Relaxed surfaces of Sc4Pt3Cu (Pm)

Miller indices refer to the conventional cell with roughly a = 5.3 Å, b = 4.4 Å, c = 6.4 Å, beta = 90.4°. A slab's termination, or an adsorbate's site, needn't be the most stable one. Unless it was free, the lattice is the bulk crystal's, which may come from another functional.

A (012) slab with C added as an adsorbate (1 C, 8 Cu, 24 Pt and 32 Sc atoms), relaxed in r2SCAN with the first 32 atoms held:
65
Lattice="10.4612 0 0 -0.0372 10.8563 0 0 0 23.6238" pbc="T T F"
Pt 4.161 1.241 6.425
Pt 9.392 1.241 6.425
Sc 5.144 3.903 6.448
Sc 10.375 3.903 6.448
Cu 5.204 6.762 6.355
Cu 10.435 6.762 6.355
Sc 4.076 9.375 6.445
Sc 9.307 9.375 6.445
Sc 1.485 0.741 7.022
Sc 6.715 0.741 7.022
Sc 2.613 6.156 7.027
Sc 7.844 6.156 7.027
Pt 2.431 3.401 7.061
Pt 7.662 3.401 7.061
Pt 1.481 8.766 7.172
Pt 6.712 8.766 7.172
Pt 4.211 4.734 8.839
Pt 9.441 4.734 8.839
Cu 5.162 10.199 8.789
Cu 10.392 10.199 8.789
Sc 4.076 1.945 8.942
Sc 9.306 1.945 8.942
Sc 5.192 7.333 8.997
Sc 10.422 7.333 8.997
Sc 1.51 4.205 9.561
Sc 6.741 4.205 9.561
Sc 2.56 9.638 9.554
Sc 7.79 9.638 9.554
Pt 1.458 1.355 9.746
Pt 6.689 1.355 9.746
Pt 2.495 6.848 9.657
Pt 7.726 6.848 9.657
Cu 5.201 2.903 11.402
Cu 10.431 2.874 11.398
Pt 4.235 8.3 11.413
Sc 9.275 5.417 11.472
Pt 9.432 8.227 11.512
Sc 5.244 0.029 11.608
Sc 10.458 0.014 11.616
Sc 4.07 5.513 11.608
Sc 2.619 2.358 12.131
Sc 1.571 7.792 12.087
Sc 7.817 2.3 12.167
Sc 6.766 7.69 12.191
Pt 2.513 10.429 12.225
Pt 1.459 4.92 12.274
Pt 7.735 10.374 12.253
Pt 6.663 4.855 12.42
Cu 10.144 6.692 13.585
Pt 4.298 0.876 13.999
Pt 9.515 0.846 14.054
Cu 5.177 6.301 14.076
Sc 4.079 8.943 14.084
Sc 5.218 3.428 14.212
Sc 10.416 3.422 14.194
Sc 9.285 9.055 14.168
Sc 6.768 0.231 14.68
Sc 1.61 0.344 14.684
Pt 2.547 2.992 14.666
Pt 6.729 8.283 14.743
Pt 1.551 8.431 14.669
Pt 7.7 2.831 14.764
Sc 7.965 5.599 14.817
C 10.136 5.401 14.944
Sc 1.857 5.71 14.913

A (012) slab (8 Cu, 24 Pt and 32 Sc atoms), relaxed in r2SCAN with the first 32 atoms held:
64
Lattice="10.4612 0 0 -0.0372 10.8563 0 0 0 23.6238" pbc="T T F"
Pt 2.559 2.989 6.417
Pt 7.79 2.989 6.417
Pt 1.525 8.31 6.411
Pt 6.756 8.31 6.411
Sc 1.596 0.305 6.461
Sc 6.826 0.305 6.461
Sc 2.523 5.735 6.471
Sc 7.754 5.735 6.471
Sc 0.015 3.468 6.974
Sc 5.245 3.468 6.974
Sc 4.084 8.958 7.028
Sc 9.314 8.958 7.028
Pt 4.313 0.884 7.139
Pt 9.544 0.884 7.139
Cu 5.125 6.348 7.169
Cu 10.356 6.348 7.169
Pt 1.458 4.883 8.789
Pt 6.689 4.883 8.789
Pt 2.495 10.376 8.877
Pt 7.726 10.376 8.877
Sc 2.597 2.31 8.981
Sc 7.827 2.31 8.981
Sc 1.51 7.733 8.974
Sc 6.741 7.733 8.974
Sc 5.229 0.005 9.538
Sc 10.46 0.005 9.538
Sc 4.076 5.473 9.593
Sc 9.306 5.473 9.593
Cu 5.199 2.871 9.746
Cu 10.429 2.871 9.746
Pt 4.211 8.262 9.695
Pt 9.441 8.262 9.695
Pt 1.446 1.327 11.408
Pt 6.675 1.327 11.408
Pt 2.528 6.825 11.494
Pt 7.759 6.826 11.494
Sc 1.498 4.177 11.602
Sc 6.73 4.178 11.601
Sc 2.574 9.619 11.59
Sc 7.805 9.62 11.589
Sc -0.014 7.33 12.119
Sc 5.216 7.328 12.12
Sc 4.056 1.91 12.172
Sc 9.286 1.911 12.17
Pt 4.203 4.697 12.289
Pt 9.435 4.698 12.291
Cu 5.166 10.166 12.303
Cu 10.397 10.166 12.304
Pt 1.483 8.748 13.959
Pt 6.713 8.748 13.957
Sc 1.469 0.715 14.111
Sc 6.699 0.715 14.112
Pt 2.424 3.377 14.077
Pt 7.655 3.376 14.077
Sc 2.624 6.134 14.113
Sc 7.854 6.134 14.113
Pt 4.147 1.222 14.703
Pt 9.378 1.221 14.7
Sc 5.138 3.879 14.683
Sc 10.368 3.876 14.685
Sc 4.081 9.36 14.675
Sc 9.311 9.358 14.675
Cu -0.021 6.744 14.764
Cu 5.21 6.746 14.765

A (012) slab with H added as an adsorbate (8 Cu, 1 H, 24 Pt and 32 Sc atoms), relaxed in r2SCAN with the first 32 atoms held:
65
Lattice="10.4612 0 0 -0.0372 10.8563 0 0 0 23.6238" pbc="T T F"
Pt 2.559 2.989 6.417
Pt 7.79 2.989 6.417
Pt 1.525 8.31 6.411
Pt 6.756 8.31 6.411
Sc 1.596 0.305 6.461
Sc 6.826 0.305 6.461
Sc 2.523 5.735 6.471
Sc 7.754 5.735 6.471
Sc 0.015 3.468 6.974
Sc 5.245 3.468 6.974
Sc 4.084 8.958 7.028
Sc 9.314 8.958 7.028
Pt 4.313 0.884 7.139
Pt 9.544 0.884 7.139
Cu 5.125 6.348 7.169
Cu 10.356 6.348 7.169
Pt 1.458 4.883 8.789
Pt 6.689 4.883 8.789
Pt 2.495 10.376 8.877
Pt 7.726 10.376 8.877
Sc 2.597 2.31 8.981
Sc 7.827 2.31 8.981
Sc 1.51 7.733 8.974
Sc 6.741 7.733 8.974
Sc 5.229 0.005 9.538
Sc 10.46 0.005 9.538
Sc 4.076 5.473 9.593
Sc 9.306 5.473 9.593
Cu 5.199 2.871 9.746
Cu 10.429 2.871 9.746
Pt 4.211 8.262 9.695
Pt 9.441 8.262 9.695
Pt 1.44 1.321 11.41
Pt 6.678 1.317 11.401
Pt 2.53 6.824 11.506
Pt 7.763 6.818 11.48
Sc 1.505 4.181 11.59
Sc 6.725 4.166 11.619
Sc 2.569 9.61 11.59
Sc 7.803 9.609 11.599
Sc -0.012 7.323 12.119
Sc 5.226 7.314 12.123
Sc 4.052 1.898 12.158
Sc 9.281 1.908 12.169
Pt 4.204 4.684 12.279
Pt 9.435 4.684 12.276
Cu 5.167 10.151 12.291
Cu 10.393 10.157 12.301
Pt 2.395 3.337 14.041
Pt 1.488 8.734 13.959
Pt 6.675 8.707 13.989
Sc 1.451 0.696 14.111
Sc 6.699 0.693 14.099
Pt 7.644 3.387 14.095
Sc 7.876 6.137 14.094
Sc 2.668 6.101 14.157
Pt 4.143 1.223 14.687
Pt 9.36 1.21 14.694
Sc 5.094 3.884 14.7
Sc 10.362 3.877 14.671
Sc 9.28 9.346 14.658
Sc 4.069 9.372 14.663
Cu 0.003 6.734 14.761
Cu 5.203 6.749 14.845
H 4.273 5.649 15.616

A (012) slab with H added as an adsorbate (8 Cu, 1 H, 24 Pt and 32 Sc atoms), relaxed in r2SCAN with the first 32 atoms held:
65
Lattice="10.4612 0 0 -0.0372 10.8563 0 0 0 23.6238" pbc="T T F"
Pt 4.161 1.241 6.425
Pt 9.392 1.241 6.425
Sc 5.144 3.903 6.448
Sc 10.375 3.903 6.448
Cu 5.204 6.762 6.355
Cu 10.435 6.762 6.355
Sc 4.076 9.375 6.445
Sc 9.307 9.375 6.445
Sc 1.485 0.741 7.022
Sc 6.715 0.741 7.022
Sc 2.613 6.156 7.027
Sc 7.844 6.156 7.027
Pt 2.431 3.401 7.061
Pt 7.662 3.401 7.061
Pt 1.481 8.766 7.172
Pt 6.712 8.766 7.172
Pt 4.211 4.734 8.839
Pt 9.441 4.734 8.839
Cu 5.162 10.199 8.789
Cu 10.392 10.199 8.789
Sc 4.076 1.945 8.942
Sc 9.306 1.945 8.942
Sc 5.192 7.333 8.997
Sc 10.422 7.333 8.997
Sc 1.51 4.205 9.561
Sc 6.741 4.205 9.561
Sc 2.56 9.638 9.554
Sc 7.79 9.638 9.554
Pt 1.458 1.355 9.746
Pt 6.689 1.355 9.746
Pt 2.495 6.848 9.657
Pt 7.726 6.848 9.657
Cu 5.229 2.881 11.416
Cu 10.448 2.889 11.4
Pt 9.418 8.292 11.433
Pt 4.18 8.286 11.456
Sc 0.02 0.03 11.625
Sc 5.244 0.017 11.604
Sc 4.058 5.495 11.561
Sc 9.29 5.489 11.564
Sc 2.633 2.347 12.134
Sc 7.861 2.334 12.148
Sc 1.48 7.77 12.147
Sc 6.72 7.76 12.127
Pt 1.443 4.907 12.309
Pt 6.666 4.909 12.335
Pt 2.514 10.42 12.268
Pt 7.743 10.411 12.264
Cu 5.113 6.408 13.945
Pt 9.564 0.922 14.006
Pt 4.351 0.954 13.969
Cu 10.386 6.445 13.95
Sc 4.07 9.019 14.143
Sc 9.324 8.988 14.107
Sc 0.01 3.528 14.152
Sc 5.259 3.524 14.178
Sc 2.486 5.8 14.636
Sc 7.77 5.79 14.633
Sc 6.848 0.345 14.671
Sc 1.643 0.382 14.696
Pt 2.566 3.049 14.684
Pt 7.812 3.045 14.705
Pt 6.753 8.36 14.684
Pt 1.517 8.337 14.802
H 2.456 9.457 15.728

A (012) slab with CH3 added as an adsorbate (1 C, 8 Cu, 3 H, 24 Pt and 32 Sc atoms), relaxed in r2SCAN with the first 32 atoms held:
68
Lattice="10.4612 0 0 -0.0372 10.8563 0 0 0 23.6238" pbc="T T F"
Pt 2.559 2.989 6.417
Pt 7.79 2.989 6.417
Pt 1.525 8.31 6.411
Pt 6.756 8.31 6.411
Sc 1.596 0.305 6.461
Sc 6.826 0.305 6.461
Sc 2.523 5.735 6.471
Sc 7.754 5.735 6.471
Sc 0.015 3.468 6.974
Sc 5.245 3.468 6.974
Sc 4.084 8.958 7.028
Sc 9.314 8.958 7.028
Pt 4.313 0.884 7.139
Pt 9.544 0.884 7.139
Cu 5.125 6.348 7.169
Cu 10.356 6.348 7.169
Pt 1.458 4.883 8.789
Pt 6.689 4.883 8.789
Pt 2.495 10.376 8.877
Pt 7.726 10.376 8.877
Sc 2.597 2.31 8.981
Sc 7.827 2.31 8.981
Sc 1.51 7.733 8.974
Sc 6.741 7.733 8.974
Sc 5.229 0.005 9.538
Sc 10.46 0.005 9.538
Sc 4.076 5.473 9.593
Sc 9.306 5.473 9.593
Cu 5.199 2.871 9.746
Cu 10.429 2.871 9.746
Pt 4.211 8.262 9.695
Pt 9.441 8.262 9.695
Pt 1.44 1.323 11.412
Pt 6.676 1.318 11.402
Pt 2.527 6.826 11.507
Pt 7.759 6.819 11.478
Sc 1.499 4.19 11.582
Sc 6.72 4.167 11.621
Sc 2.568 9.609 11.588
Sc 7.803 9.609 11.6
Sc -0.013 7.321 12.122
Sc 5.221 7.309 12.142
Sc 4.054 1.898 12.159
Sc 9.279 1.905 12.169
Pt 4.199 4.69 12.294
Pt 9.426 4.682 12.27
Cu 5.168 10.146 12.282
Cu 10.396 10.153 12.298
Pt 2.387 3.328 14.017
Pt 1.492 8.73 13.962
Pt 6.673 8.699 13.993
Sc 1.446 0.69 14.113
Sc 6.696 0.692 14.099
Pt 7.639 3.389 14.098
Sc 7.874 6.138 14.091
Sc 2.667 6.103 14.172
Sc 4.07 9.381 14.639
Pt 4.141 1.232 14.692
Pt 9.355 1.211 14.699
Sc 5.092 3.893 14.711
Sc 10.362 3.879 14.658
Sc 9.276 9.345 14.653
Cu 0.009 6.731 14.768
Cu 5.201 6.729 14.882
C 4.18 5.634 16.327
H 3.11 5.8 16.541
H 4.338 4.616 16.738
H 4.697 6.278 17.051

A (012) slab (3 Cu, 9 Pt and 12 Sc atoms), relaxed in RPBE with the first 12 atoms held:
24
Lattice="5.3174 0 0 -0.0296 11.0104 0 0 0 21.1096" pbc="T T F"
Pt 2.6 3.034 6.403
Pt 1.569 8.431 6.41
Sc 1.592 0.316 6.494
Sc 2.589 5.813 6.496
Sc 0.02 3.511 6.977
Sc 4.163 9.088 7.043
Pt 4.361 0.894 7.13
Cu 5.235 6.431 7.14
Pt 1.486 4.957 8.824
Pt 2.552 10.524 8.909
Sc 2.634 2.342 9.012
Sc 1.539 7.849 9.014
Sc 0.014 0.029 9.569
Sc 4.132 5.555 9.606
Cu 5.276 2.92 9.735
Pt 4.271 8.392 9.736
Pt 1.526 1.491 11.447
Sc 1.501 4.352 11.559
Pt 2.5 7.055 11.575
Sc 2.654 9.838 11.567
Sc 4.164 2.117 12.117
Sc 5.261 7.552 12.124
Pt 4.231 4.864 12.175
Cu 5.287 10.468 12.302

A (012) slab with H added as an adsorbate (3 Cu, 1 H, 9 Pt and 12 Sc atoms), relaxed in RPBE with the first 12 atoms held:
25
Lattice="5.3174 0 0 -0.0296 11.0104 0 0 0 21.1096" pbc="T T F"
Pt 2.6 3.034 6.403
Pt 1.569 8.431 6.41
Sc 1.592 0.316 6.494
Sc 2.589 5.813 6.496
Sc 0.02 3.511 6.977
Sc 4.163 9.088 7.043
Pt 4.361 0.894 7.13
Cu 5.235 6.431 7.14
Pt 1.486 4.957 8.824
Pt 2.552 10.524 8.909
Sc 2.634 2.342 9.012
Sc 1.539 7.849 9.014
Sc 0.026 0.021 9.572
Sc 4.127 5.553 9.6
Cu 5.279 2.91 9.724
Pt 4.268 8.38 9.716
Pt 1.494 1.449 11.475
Pt 2.451 7.034 11.548
Sc 1.488 4.328 11.55
Sc 2.718 9.821 11.602
Sc 4.123 2.127 12.085
Sc 5.2 7.583 12.136
Pt 4.21 4.87 12.165
Cu 5.289 10.488 12.37
H 4.317 9.345 13.095

A (012) slab with H added as an adsorbate (3 Cu, 1 H, 9 Pt and 12 Sc atoms), relaxed in RPBE with the first 12 atoms held:
25
Lattice="5.3174 0 0 -0.0296 11.0104 0 0 0 21.1096" pbc="T T F"
Cu -0.028 10.452 6.301
Pt 4.243 4.846 6.416
Sc 4.166 2.092 6.474
Sc 5.265 7.539 6.475
Sc 1.516 4.339 7.036
Pt 2.508 7.042 7.028
Sc 2.657 9.823 7.041
Pt 1.533 1.469 7.159
Cu 5.282 2.908 8.824
Pt 4.285 8.381 8.868
Sc 0.007 0 9.037
Sc 4.146 5.552 8.973
Sc 1.535 7.831 9.536
Sc 2.655 2.344 9.591
Pt 2.559 10.508 9.69
Pt 1.477 4.939 9.762
Cu 5.219 6.457 11.436
Pt 4.327 0.966 11.455
Sc 4.189 9.13 11.55
Sc 0.036 3.532 11.671
Sc 1.573 0.336 12.085
Sc 2.557 5.824 12.098
Pt 1.582 8.452 12.137
Pt 2.627 3.006 12.306
H 1.638 4.102 13.23
